Relaxed surfaces of TaNbO4 (Cmmm)

Miller indices refer to the conventional cell with roughly a = 6.9 Å, b = 6.9 Å, c = 3.0 Å. A slab's termination, or an adsorbate's site, needn't be the most stable one. Unless it was free, the lattice is the bulk crystal's, which may come from another functional.

A (111) slab (5 Nb, 20 O and 5 Ta atoms), relaxed in r2SCAN with the first 10 atoms held:
30
Lattice="4.9479 0 0 -0.0061 5.7263 0 0 0 26.3068" pbc="T T F"
O 1.038 1.623 11.385
O 1.401 4.512 11.37
O 3.541 2.665 12.446
O 3.904 5.554 12.431
Ta 0 1.451 13.153
Nb 2.471 4.314 13.153
O 1.407 0.236 13.861
O 1.038 3.074 13.876
O 3.91 1.278 14.922
O 3.541 4.116 14.937
O 3.529 2.334 7.103
O 3.329 5.23 7.683
Ta 4.25 3.716 8.204
Nb 2.415 1.293 8.325
O 1.053 2.857 8.703
O 0.852 0.01 8.842
O 3.5 1.093 10.003
O 3.926 4.097 10.114
Nb 2.418 2.784 10.424
Ta 0.084 5.701 10.602
Ta 4.858 2.927 15.705
Nb 2.53 0.118 15.883
O 1.016 4.531 16.192
O 1.448 1.809 16.304
O 4.096 2.891 17.465
O 3.895 0.044 17.604
Nb 2.533 1.609 17.982
Ta 0.692 4.912 18.103
O 1.613 3.398 18.624
O 1.419 0.568 19.204

A (001) slab (10 Nb, 40 O and 10 Ta atoms), relaxed in r2SCAN with the first 30 atoms held:
60
Lattice="4.9479 0 0 -0.0122 9.8959 0 0 0 29.3117" pbc="T T F"
Ta 0 0 11.774
O 3.541 1.405 11.774
O 1.401 3.543 11.774
Ta -0.006 4.948 11.774
O 3.535 6.353 11.774
O 1.395 8.491 11.774
O 1.038 1.039 13.215
Nb 2.471 2.474 13.215
O 3.904 3.909 13.215
O 1.032 5.987 13.215
Nb 2.465 7.422 13.215
O 3.898 8.857 13.215
Ta 0 0 14.656
O 3.541 1.405 14.656
O 1.401 3.543 14.656
Ta -0.006 4.948 14.656
O 3.535 6.353 14.656
O 1.395 8.491 14.656
O 1.038 1.039 16.097
Nb 2.471 2.474 16.097
O 3.904 3.909 16.097
O 1.032 5.987 16.097
Nb 2.465 7.422 16.097
O 3.898 8.857 16.097
Ta 0 0 17.538
O 3.541 1.405 17.538
O 1.401 3.543 17.538
Ta -0.006 4.948 17.538
O 3.535 6.353 17.538
O 1.395 8.491 17.538
O 1.213 1.01 7.161
O 3.728 3.938 7.161
Nb 2.471 2.474 7.687
O 3.755 1.337 8.686
O 1.187 3.611 8.686
Ta 0.5 0.259 8.762
Ta 4.441 4.689 8.762
O 3.45 6.268 8.941
O 1.48 8.576 8.941
Nb 2.471 2.474 10.179
O 0.964 5.946 10.332
Nb 2.465 7.422 10.269
O 3.966 8.898 10.332
O 1.027 1.072 10.458
O 3.915 3.875 10.458
O 1.02 6.02 18.854
O 3.909 8.823 18.854
O 0.97 0.998 18.98
Nb 2.471 2.474 19.042
O 3.972 3.95 18.98
Nb 2.465 7.422 19.133
O 3.456 1.32 20.371
O 1.486 3.628 20.371
Ta 0.494 5.207 20.55
Ta 4.435 9.637 20.55
O 3.749 6.285 20.625
O 1.181 8.559 20.625
Nb 2.465 7.422 21.625
O 1.207 5.958 22.15
O 3.722 8.886 22.15
